Relaxed structures: Fm-3m ErSb(100) on P42/mnm SnO2(100)

5 cells of ErSb(100) on 6 of SnO2(100), with [031] along [010]; the film is strained by −0.6% and −1.8% in the plane and +0.4% along its normal. The learned potential PET-MAD placed the film on the substrate, for up to three pairs of terminations. DFT then relaxed up to 6 Å on each side of the interface, with the rest of the substrate held and the rest of the film rigid, and the same atoms of each slab alone.

The interface (20 Er, 96 O, 20 Sb and 48 Sn atoms), relaxed in r2SCAN+rVV10:
184
Lattice="0 9.5039 0 -9.6145 0 0 0 0 44.8" pbc="T T F"
O -6.41 1.725 7.134
O -3.206 1.725 7.134
O -0.001 1.725 7.134
O -6.41 6.477 7.134
O -3.206 6.477 7.134
O -0.001 6.477 7.134
Sn -8.013 2.321 8.169
Sn -4.808 2.321 8.169
Sn -1.603 2.321 8.169
Sn -8.013 7.073 8.169
Sn -4.808 7.073 8.169
Sn -1.603 7.073 8.169
O -6.41 3.425 9.028
O -3.205 3.425 9.028
O 0 3.425 9.028
O -6.41 8.177 9.028
O -3.205 8.177 9.028
O 0 8.177 9.028
O -8.013 0.973 9.686
O -4.809 0.973 9.686
O -1.604 0.973 9.686
O -8.013 5.725 9.686
O -4.809 5.725 9.686
O -1.604 5.725 9.686
Sn -6.411 0.005 10.57
Sn -3.206 0.005 10.57
Sn -0.001 0.005 10.57
Sn -6.411 4.757 10.57
Sn -3.206 4.757 10.57
Sn -0.001 4.757 10.57
O -8.013 3.822 11.478
O -4.809 3.822 11.478
O -1.604 3.822 11.478
O -8.013 8.574 11.478
O -4.809 8.574 11.478
O -1.604 8.574 11.478
O -6.41 1.451 12.03
O -3.205 1.451 12.03
O 0 1.451 12.03
O -6.41 6.203 12.03
O -3.205 6.203 12.03
O 0 6.203 12.03
Sn -8.012 2.376 12.942
Sn -4.807 2.376 12.942
Sn -1.602 2.376 12.942
Sn -8.012 7.128 12.942
Sn -4.807 7.128 12.942
Sn -1.602 7.128 12.942
O -6.41 3.3 13.866
O -3.205 3.3 13.866
O 0 3.3 13.866
O -6.41 8.052 13.866
O -3.205 8.052 13.866
O 0 8.052 13.866
O -8.012 0.923 14.395
O -4.807 0.923 14.395
O -1.602 0.923 14.395
O -8.012 5.676 14.395
O -4.807 5.676 14.395
O -1.602 5.676 14.395
Sn -6.41 0 15.318
Sn -3.205 0 15.318
Sn 0 0 15.318
Sn -6.41 4.752 15.318
Sn -3.205 4.752 15.318
Sn 0 4.752 15.318
O -8.012 3.828 16.242
O -4.807 3.828 16.242
O -1.602 3.828 16.242
O -8.012 8.58 16.242
O -4.807 8.58 16.242
O -1.602 8.58 16.242
O -6.41 1.452 16.771
O -3.205 1.452 16.771
O 0 1.452 16.771
O -6.41 6.204 16.771
O -3.205 6.204 16.771
O 0 6.204 16.771
Sn -8.012 2.376 17.694
Sn -4.807 2.376 17.694
Sn -1.602 2.376 17.694
Sn -8.012 7.128 17.694
Sn -4.807 7.128 17.694
Sn -1.602 7.128 17.694
O -6.41 3.3 18.618
O -3.205 3.3 18.618
O 0 3.3 18.618
O -6.41 8.052 18.618
O -3.205 8.052 18.618
O 0 8.052 18.618
O -8.012 0.923 19.147
O -4.807 0.923 19.147
O -1.602 0.923 19.147
O -8.012 5.676 19.147
O -4.807 5.676 19.147
O -1.602 5.676 19.147
Sn -6.41 0 20.07
Sn -3.205 0 20.07
Sn 0 0 20.07
Sn -6.41 4.752 20.07
Sn -3.205 4.752 20.07
Sn 0 4.752 20.07
O -8.026 3.838 21.02
O -4.795 3.814 20.986
O -1.601 3.865 21.018
O -8.008 8.581 21.02
O -4.805 8.624 21.023
O -1.609 8.566 20.995
O -9.582 1.483 21.514
O -3.198 1.468 21.493
O -9.6 6.194 21.531
O -6.444 1.403 21.555
O -6.389 6.199 21.593
O -3.245 6.205 21.555
Sn -4.815 2.309 22.4
Sn -1.577 2.4 22.406
Sn -1.613 7.075 22.443
Sn -8.024 2.377 22.491
Sn -8.008 7.127 22.476
Sn -4.804 7.229 22.474
O -6.381 3.356 23.194
O -0.037 8.03 23.338
O -3.2 3.224 23.389
O -0.032 3.252 23.543
O -6.406 8.081 23.488
O -3.162 8.068 23.46
O -1.571 0.804 23.642
O -4.835 1.009 24.012
O -8.063 5.741 24.01
O -1.61 5.661 23.952
O -4.794 5.843 23.968
O -7.977 0.979 24.062
Sn -6.402 4.764 24.597
Sn -3.293 4.712 24.718
Sn -9.571 9.46 24.723
Sn -3.138 0.163 24.768
Sn -9.61 4.668 25.117
Sn -6.412 9.403 25.11
O -7.645 3.72 25.721
O -4.93 3.906 25.696
O -8.294 8.233 25.74
O -4.503 8.824 25.964
O -1.37 0.473 26.066
O -2.043 4.436 26.182
Er -6.357 3.393 27.459
Er -8.357 7.284 27.707
Sb -7.34 0.62 27.992
Er -0.839 1.279 28.026
Sb -9.275 4.256 28.124
Sb -5.546 6.171 28.068
Er -4.457 8.893 28.139
Sb -3.63 2.214 28.226
Er -2.644 5.025 28.159
Sb -1.644 7.838 28.218
Sb -6.474 3.286 31.134
Er -5.519 6.122 31.132
Sb -8.367 7.109 31.131
Er -7.393 0.447 31.176
Sb -0.657 1.393 31.182
Er -3.583 2.32 31.197
Er -9.333 4.262 31.215
Er -1.629 8.028 31.191
Sb -2.611 5.168 31.266
Sb -4.534 8.966 31.264
Sb -7.409 0.443 34.216
Sb -3.563 2.344 34.216
Sb -9.332 4.245 34.216
Sb -5.486 6.145 34.216
Sb -1.64 8.046 34.216
Er -0.679 1.392 34.304
Er -6.447 3.293 34.304
Er -2.602 5.194 34.304
Er -8.37 7.095 34.304
Er -4.525 8.995 34.304
Er -7.412 0.443 37.216
Er -3.566 2.344 37.216
Er -9.335 4.245 37.216
Er -5.489 6.146 37.216
Er -1.643 8.046 37.216
Sb -0.679 1.393 37.505
Sb -6.448 3.294 37.505
Sb -2.602 5.195 37.505
Sb -8.371 7.096 37.505
Sb -4.525 8.996 37.505

The strained slab of Fm-3m ErSb(100) alone (20 Er and 20 Sb atoms), relaxed in r2SCAN+rVV10:
40
Lattice="0 9.5039 0 -9.6145 0 0 0 0 23.04" pbc="T T F"
Sb -7.393 0.447 6.802
Sb -3.547 2.347 6.802
Sb -9.316 4.248 6.803
Sb -5.47 6.149 6.802
Sb -1.624 8.05 6.802
Er -0.663 1.397 7.067
Er -6.432 3.297 7.067
Er -2.586 5.198 7.067
Er -8.355 7.099 7.067
Er -4.509 9 7.067
Er -7.394 0.445 9.944
Er -3.548 2.346 9.944
Er -9.316 4.247 9.943
Er -5.471 6.147 9.944
Er -1.625 8.048 9.944
Sb -0.663 1.396 10.049
Sb -6.432 3.296 10.049
Sb -2.587 5.197 10.049
Sb -8.355 7.098 10.049
Sb -4.509 8.999 10.049
Sb -7.396 0.444 13.025
Sb -3.55 2.344 13.025
Sb -9.319 4.245 13.025
Sb -5.473 6.146 13.025
Sb -1.627 8.047 13.025
Er -0.666 1.393 13.113
Er -6.434 3.293 13.113
Er -2.589 5.194 13.113
Er -8.357 7.095 13.113
Er -4.512 8.996 13.113
Er -7.399 0.444 16.026
Er -3.553 2.345 16.026
Er -9.322 4.245 16.026
Er -5.476 6.146 16.026
Er -1.63 8.047 16.026
Sb -0.666 1.394 16.315
Sb -6.435 3.295 16.315
Sb -2.589 5.195 16.315
Sb -8.358 7.096 16.315
Sb -4.512 8.997 16.315
